Relaxed crystal structures

FeCo3Al2 (P4/mmm), relaxed in revTPSS:
{"group": "P4/mmm", "cell": {"a": 2.824, "c": 8.456}, "sites": [["Fe", "1a", 0, 0, 0], ["Co", "1d", 0.5, 0.5, 0.5], ["Co", "2h", 0.5, 0.5, 0.1597], ["Al", "2g", 0, 0, 0.3316]]}
